Relaxed point defects in HfNb5C6 (C2/m)

Each is one defect in a periodic cell, named by the atoms that it adds and removes. Nearby atoms may have rearranged, and its site needn't be the most stable one. Unless it was free, the lattice is the bulk crystal's, which may come from another functional.

P in place of one C atom (C35Hf6Nb30P), relaxed in r2SCAN:
72
Lattice="3.6906 0 -10.4022 -4.5848 -4.7781 -10.4132 -9.1695 0 -20.8264" pbc="T T T"
Nb -9.073 -3.278 -36.312
Nb -7.3 -3.171 -33.822
C -9.159 -3.181 -32.562
C -6.397 -1.603 -32.554
C -6.382 -4.774 -32.518
Nb -8.243 -1.597 -31.186
C -7.33 -3.153 -29.954
Nb -6.465 -4.631 -28.705
Nb -11.919 -4.769 -28.638
Nb -9.176 -3.2 -28.633
Nb -6.392 -1.597 -28.633
C -8.234 -4.771 -27.326
C -10.998 -3.181 -27.343
C -5.485 -3.166 -27.34
C -8.245 -1.603 -27.346
C -5.473 -0.008 -27.326
Nb -7.332 -3.177 -26.013
Nb -10.077 -1.595 -26.03
Nb -4.58 -1.6 -26.023
Hf -4.512 -4.691 -25.949
C -6.416 -4.774 -24.718
C -9.159 -3.171 -24.708
C -3.632 -3.153 -24.677
C -6.403 -1.597 -24.714
C -3.639 -0.031 -24.693
Nb -5.518 -3.171 -23.412
Nb -8.223 -1.584 -23.439
Nb -2.712 -1.583 -23.437
Nb -5.508 -0.024 -23.412
C -4.559 -4.772 -22.131
C -7.335 -3.173 -22.138
C -1.819 -3.18 -22.126
C -4.579 -1.606 -22.131
C -7.316 -0.001 -22.122
Nb -9.15 -3.174 -20.86
Nb -3.671 -3.178 -20.851
Hf -6.408 -4.771 -20.841
Nb -6.417 -1.588 -20.794
Nb -0.893 -1.6 -20.787
Hf -9.159 -0.013 -20.847
Hf -3.662 -0.002 -20.834
C -8.261 -4.772 -19.531
C -5.49 -3.172 -19.511
C -8.246 -1.601 -19.51
C -2.735 -1.6 -19.511
C -5.505 -0.003 -19.526
Nb -1.913 -3.326 -18.317
Nb -4.588 -4.774 -18.22
Nb -7.32 -3.187 -18.231
Nb -4.564 -1.594 -18.226
C -6.398 -4.774 -16.917
C -3.669 -3.183 -16.934
C -6.424 -1.603 -16.934
P -0.918 -1.626 -16.947
Hf -2.737 -4.774 -15.612
Nb -5.484 -3.183 -15.621
Hf -5.493 -0.001 -15.621
Nb -2.862 -1.584 -15.496
C -1.814 -3.179 -14.285
C -4.617 -1.597 -14.269
C 0.947 -1.599 -14.279
Nb -3.666 -3.186 -13.001
Nb -0.904 -1.591 -13.009
Nb -3.664 -0.002 -13.001
Nb 1.86 -0.015 -12.998
C -2.749 -1.603 -11.725
Nb -1.829 -3.191 -10.439
C -3.665 -3.182 -9.102
C -0.873 -1.599 -9.132
C 1.826 -0.033 -9.147
Nb -2.596 -1.592 -7.892
C -0.006 -0.002 -3.902
